Relaxed structures from a DFT study of pyrrole adsorbed on bare RuAl(110)

They can include metastable forms and reference structures, such as a clean host or a free molecule. Learned potentials proposed many of the starting structures, and made any amorphous part.

A slab (Al32C4H5NRu32), relaxed in r2SCAN+rVV10 with the first 32 atoms held:
74
Lattice="11.9071 0 0 -5.9535 8.4196 0 0 0 27" pbc="T T F"
Al 1.488 0 5
Al 4.465 0 5
Al 7.442 0 5
Al 10.419 0 5
Ru 0 2.105 5
Ru 2.977 2.105 5
Ru 5.954 2.105 5
Ru 8.93 2.105 5
Al -1.488 4.21 5
Al 1.488 4.21 5
Al 4.465 4.21 5
Al 7.442 4.21 5
Ru -2.977 6.315 5
Ru 0 6.315 5
Ru 2.977 6.315 5
Ru 5.954 6.315 5
Ru 0 0 7.105
Ru 2.977 0 7.105
Ru 5.954 0 7.105
Ru 8.93 0 7.105
Al -1.488 2.105 7.105
Al 1.488 2.105 7.105
Al 4.465 2.105 7.105
Al 7.442 2.105 7.105
Ru -2.977 4.21 7.105
Ru 0 4.21 7.105
Ru 2.977 4.21 7.105
Ru 5.954 4.21 7.105
Al -4.465 6.315 7.105
Al -1.488 6.315 7.105
Al 1.488 6.315 7.105
Al 4.465 6.315 7.105
Al 10.421 0.004 9.179
Ru 0.001 2.113 9.191
Ru 2.976 2.101 9.204
Ru 5.953 2.1 9.205
Ru 8.931 2.111 9.192
Al -1.488 4.207 9.183
Al 1.504 4.208 9.19
Al 7.427 4.206 9.191
Ru -2.975 6.304 9.191
Ru -0.002 6.306 9.191
Ru 2.972 6.308 9.189
Ru 5.957 6.304 9.189
Al -4.471 8.415 9.187
Al -1.491 8.41 9.171
Al 1.493 8.417 9.185
Al 4.463 4.207 9.272
Al 4.464 6.309 11.209
Ru 8.947 0.013 11.278
Ru 11.892 0.01 11.284
Al -1.486 2.133 11.295
Al 1.486 2.094 11.281
Al 4.462 2.143 11.253
Al 7.446 2.097 11.281
Ru 0.015 4.216 11.276
Ru 8.919 4.216 11.274
Al -4.466 6.337 11.285
Al -1.488 6.294 11.288
Al 1.489 6.342 11.285
Ru -2.956 8.414 11.271
Ru -0.022 8.417 11.266
Ru 2.947 4.239 11.468
Ru 5.98 4.233 11.463
C 3.717 3.387 13.449
C 5.2 3.369 13.446
C 3.33 4.732 13.694
C 5.621 4.705 13.689
H 3.141 2.542 13.801
H 5.759 2.511 13.792
N 4.485 5.457 14.012
H 4.497 6.468 13.957
H 6.569 5.001 14.11
H 2.391 5.053 14.117

A slab (Al32C4H5NRu32), relaxed in rev-vdW-DF2 with the first 32 atoms held:
74
Lattice="11.9714 0 0 -5.9857 8.465 0 0 0 27.1458" pbc="T T F"
Al 1.496 0 5.027
Al 4.489 0 5.027
Al 7.482 0 5.027
Al 10.475 0 5.027
Ru 0 2.116 5.027
Ru 2.993 2.116 5.027
Ru 5.986 2.116 5.027
Ru 8.978 2.116 5.027
Al -1.496 4.233 5.027
Al 1.496 4.233 5.027
Al 4.489 4.233 5.027
Al 7.482 4.233 5.027
Ru -2.993 6.349 5.027
Ru 0 6.349 5.027
Ru 2.993 6.349 5.027
Ru 5.986 6.349 5.027
Ru 0 0 7.143
Ru 2.993 0 7.143
Ru 5.986 0 7.143
Ru 8.978 0 7.143
Al -1.496 2.116 7.143
Al 1.496 2.116 7.143
Al 4.489 2.116 7.143
Al 7.482 2.116 7.143
Ru -2.993 4.233 7.143
Ru 0 4.233 7.143
Ru 2.993 4.233 7.143
Ru 5.986 4.233 7.143
Al -4.489 6.349 7.143
Al -1.496 6.349 7.143
Al 1.496 6.349 7.143
Al 4.489 6.349 7.143
Al 1.474 0.002 9.232
Al 4.488 0 9.224
Al 7.507 0 9.229
Ru 0 2.121 9.238
Ru 2.99 2.106 9.236
Ru 5.99 2.105 9.235
Ru 8.976 2.12 9.236
Al -1.497 4.245 9.229
Al 1.491 4.239 9.221
Al 4.491 4.216 9.213
Al 7.486 4.238 9.219
Ru -2.991 6.359 9.242
Ru -0.003 6.36 9.242
Al 10.475 0.005 9.318
Ru 3.013 6.343 9.273
Ru 5.968 6.345 9.273
Al -1.504 2.144 11.309
Ru 3.002 4.156 11.297
Ru 5.985 4.161 11.298
Ru -3.006 4.259 11.321
Ru 0.007 4.254 11.324
Ru -2.998 8.449 11.313
Ru 0.012 8.442 11.306
Al 1.482 2.107 11.36
Al 4.496 2.051 11.374
Al 7.499 2.103 11.36
Al 1.525 6.335 11.356
Al 4.492 6.288 11.416
Al -1.498 6.355 11.392
Al 7.453 6.35 11.357
Ru 0.013 0.032 11.487
Ru 8.96 0.021 11.488
N 4.495 6.679 13.418
C 3.3 7.562 13.436
C 5.683 7.572 13.436
C 9.729 0.458 13.523
C 11.212 0.464 13.521
H -0.203 1.241 14.046
H 2.451 7.162 13.992
H 6.534 7.181 13.995
H 9.165 1.228 14.052
H 4.498 5.972 14.161

A slab (Al32C4H5NRu32), relaxed in vdW-DF2 with the first 32 atoms held:
74
Lattice="12.2309 0 0 -6.1155 8.6486 0 0 0 27.7344" pbc="T T F"
Al 1.528 0 5.136
Al 4.586 0 5.136
Al 7.644 0 5.136
Al 10.702 0 5.136
Ru 0 2.162 5.136
Ru 3.058 2.162 5.136
Ru 6.116 2.162 5.136
Ru 9.173 2.162 5.136
Al -1.529 4.324 5.136
Al 1.529 4.324 5.136
Al 4.586 4.324 5.136
Al 7.644 4.324 5.136
Ru -3.058 6.487 5.136
Ru 0 6.487 5.136
Ru 3.058 6.487 5.136
Ru 6.116 6.487 5.136
Ru 0 0 7.298
Ru 3.058 0 7.298
Ru 6.116 0 7.298
Ru 9.173 0 7.298
Al -1.528 2.162 7.298
Al 1.529 2.162 7.298
Al 4.586 2.162 7.298
Al 7.644 2.162 7.298
Ru -3.058 4.324 7.298
Ru 0 4.324 7.298
Ru 3.058 4.324 7.298
Ru 6.116 4.324 7.298
Al -4.586 6.487 7.298
Al -1.528 6.487 7.298
Al 1.529 6.487 7.298
Al 4.586 6.487 7.298
Al 1.504 0.004 9.438
Al 4.586 0.003 9.423
Al 7.671 0.002 9.434
Ru 0.004 2.16 9.43
Ru 3.056 2.152 9.43
Ru 6.118 2.15 9.43
Ru 9.167 2.16 9.429
Al -1.529 4.338 9.428
Al 1.522 4.334 9.415
Al 4.588 4.309 9.413
Al 7.65 4.333 9.414
Ru -3.055 6.501 9.433
Ru -0.004 6.501 9.433
Al 10.701 0.011 9.543
Ru 3.08 6.491 9.477
Ru 6.095 6.493 9.477
Al -1.536 2.228 11.512
Ru 3.05 4.237 11.542
Ru 6.13 4.243 11.544
Al 1.51 2.144 11.598
Al 4.595 2.102 11.617
Al 7.664 2.144 11.598
Ru -3.078 4.361 11.568
Ru 0.016 4.355 11.571
Al -1.53 6.493 11.633
Al 1.554 6.481 11.578
Al 7.619 6.498 11.58
Ru -3.058 8.636 11.565
Ru 0.008 8.627 11.559
Al 4.589 6.379 11.655
Ru 9.158 0.043 11.776
Ru 0.008 0.051 11.774
N 4.588 6.813 13.692
C 3.386 7.715 13.782
C 5.789 7.714 13.782
C 9.964 0.407 13.92
C 11.441 0.406 13.919
H 2.534 7.295 14.296
H 6.642 7.295 14.295
H -0.219 1.189 14.397
H 9.395 1.189 14.399
H 4.587 6.079 14.403
